Relaxed structures from a DFT study of the gas-phase reaction CH3C(O)OH + Si(OCH3)(OSiH3)3 → Si(OH)(OSiH3)3 + CH3OC(CH3)O; second reactant: a molecular model of a methoxy group, surface modeled: silica

They can include metastable forms and fragments. Learned potentials proposed many of the starting structures.

A free molecule (2 C, 4 H and 2 O atoms, singlet), relaxed in ωB97X-D3(BJ):
8
pbc="F F F"
C 0.628 -0.694 0.244
H 1.607 -0.252 0.005
H 0.639 -1.111 1.257
H 0.436 -1.489 -0.492
C -0.441 0.36 0.141
O -1.186 0.706 1.023
O -0.488 0.908 -1.099
H -1.196 1.572 -1.08

A free molecule (3 C, 6 H and 2 O atoms, singlet), relaxed in ωB97X-D3(BJ):
11
pbc="F F F"
C -0.888 1.397 -0.843
H -1.372 1.399 -1.828
H -1.62 1.624 -0.055
H -0.086 2.149 -0.808
O -0.352 0.08 -0.67
C 0.293 -0.132 0.497
C 0.811 -1.546 0.582
H 1.362 -1.68 1.52
H 1.464 -1.758 -0.277
H -0.033 -2.251 0.539
O 0.421 0.716 1.345

The products' complex (3 C, 16 H, 6 O and 4 Si atoms, singlet), relaxed in ωB97X-D3(BJ):
29
pbc="F F F"
C -1.168 -1.515 2.361
H -2.187 -1.847 2.593
H -0.796 -2.078 1.49
H -0.489 -1.701 3.204
C -1.128 -0.058 1.998
O -2.321 0.41 1.615
O -0.123 0.627 2.022
H 0.665 1.634 0.455
C -2.357 1.782 1.194
H -3.404 1.99 0.946
H -2.014 2.441 2.004
H -1.721 1.927 0.309
O 0.861 1.504 -0.485
Si 0.819 -0.061 -0.945
O -0.678 -0.687 -0.849
Si -2.071 -0.791 -1.706
H -2.734 0.537 -1.771
H -1.802 -1.268 -3.085
H -2.962 -1.749 -1.007
O 1.773 -0.986 -0.02
Si 2.719 -0.877 1.316
H 2.097 -1.629 2.432
H 4.032 -1.495 0.998
H 2.926 0.538 1.708
O 1.293 -0.105 -2.494
Si 2.436 0.692 -3.368
H 1.902 1.993 -3.842
H 3.645 0.926 -2.538
H 2.788 -0.152 -4.535

The reactants' complex (3 C, 16 H, 6 O and 4 Si atoms, singlet), relaxed in ωB97X-D3(BJ):
29
pbc="F F F"
C 0.615 -3.676 -1.82
H 1.482 -3.546 -2.487
H 0.9 -4.316 -0.976
H -0.191 -4.137 -2.407
C 0.196 -2.32 -1.318
O 0.404 -1.918 -0.188
O -0.403 -1.583 -2.252
H -0.617 -0.699 -1.856
C -2.337 1.165 -0.946
H -2.892 0.71 -1.779
H -2.776 0.819 0.004
H -2.427 2.261 -1.01
O -0.971 0.769 -1.052
Si 0.128 1.248 0.078
O -0.189 0.607 1.528
Si -0.773 -0.73 2.291
H -1.834 -1.375 1.48
H -1.383 -0.242 3.556
H 0.313 -1.679 2.615
O -0.002 2.858 0.244
Si -0.296 3.832 1.536
H -0.263 5.235 1.057
H 0.733 3.636 2.587
H -1.639 3.536 2.101
O 1.579 0.861 -0.491
Si 2.858 -0.126 -0.182
H 4.078 0.721 -0.197
H 2.979 -1.141 -1.256
H 2.727 -0.773 1.143
